Relaxed surfaces of Rb2TiO3 (Cmce)

Miller indices refer to the conventional cell with roughly a = 6.0 Å, b = 11.9 Å, c = 13.3 Å. A slab's termination, or an adsorbate's site, needn't be the most stable one. Unless it was free, the lattice is the bulk crystal's, which may come from another functional.

A (010) slab (24 O, 16 Rb and 8 Ti atoms), relaxed in r2SCAN:
48
Lattice="6.0078 0 0 0 13.3362 0 0 0 26.4562" pbc="T T F"
Rb 0 1.749 8.071
Rb 3.004 4.92 8.071
O 3.004 1.89 8.5
O 0 4.778 8.5
Rb 0 7.605 8.821
Rb 3.004 12.4 8.821
O 3.004 7.441 9.303
O 0 12.563 9.303
O 1.502 10.002 9.879
O 4.506 10.002 9.879
Ti 3.004 2.272 10.223
Ti 0 4.396 10.223
Ti 3.004 8.928 10.254
Ti 0 11.076 10.254
O 1.502 3.334 10.62
O 4.506 3.334 10.62
O 3.004 0.806 11.209
O 0 5.862 11.209
Rb 0 0.961 11.711
Rb 3.004 5.707 11.711
O 3.004 8.538 11.984
O 0 11.466 11.984
Rb 0 8.521 12.522
Rb 3.004 11.483 12.522
Rb 3.004 1.853 13.935
Rb 0 4.815 13.935
O 0 1.87 14.472
O 3.004 4.798 14.472
Rb 3.004 7.629 14.745
Rb 0 12.375 14.745
O 0 7.474 15.247
O 3.004 12.53 15.247
O 1.502 10.002 15.836
O 4.506 10.002 15.836
Ti 0 2.26 16.202
Ti 3.004 4.408 16.202
Ti 0 8.94 16.234
Ti 3.004 11.064 16.234
O 1.502 3.334 16.577
O 4.506 3.334 16.577
O 0 0.773 17.153
O 3.004 5.895 17.153
Rb 3.004 0.936 17.635
Rb 0 5.732 17.635
O 0 8.559 17.956
O 3.004 11.446 17.956
Rb 3.004 8.417 18.385
Rb 0 11.588 18.385

A (001) slab (12 O, 8 Rb and 4 Ti atoms), relaxed in r2SCAN:
24
Lattice="6.0078 0 0 3.0039 5.9682 0 0 0 27.5783" pbc="T T F"
O 6.008 3.917 7.989
Rb 3.004 4.502 8.044
O 6.008 1.101 9.016
Rb 3.004 0.496 9.128
Ti 6.008 2.844 9.366
O 4.502 3.278 10.429
O 7.514 3.278 10.429
Ti 3.004 2.918 11.501
Rb 6.008 0.695 12.002
O 3.004 1.203 11.956
Rb 6.008 4.378 12.801
O 3.004 3.957 12.932
O 6.008 2.012 14.646
Rb 3.004 1.59 14.777
O 6.008 4.765 15.622
Rb 3.004 5.274 15.576
Ti 6.008 3.05 16.078
O 1.498 2.69 17.15
O 4.51 2.69 17.15
Ti 3.004 3.124 18.212
Rb 6.008 5.473 18.45
O 3.004 4.867 18.562
Rb 6.008 1.467 19.534
O 3.004 2.051 19.589
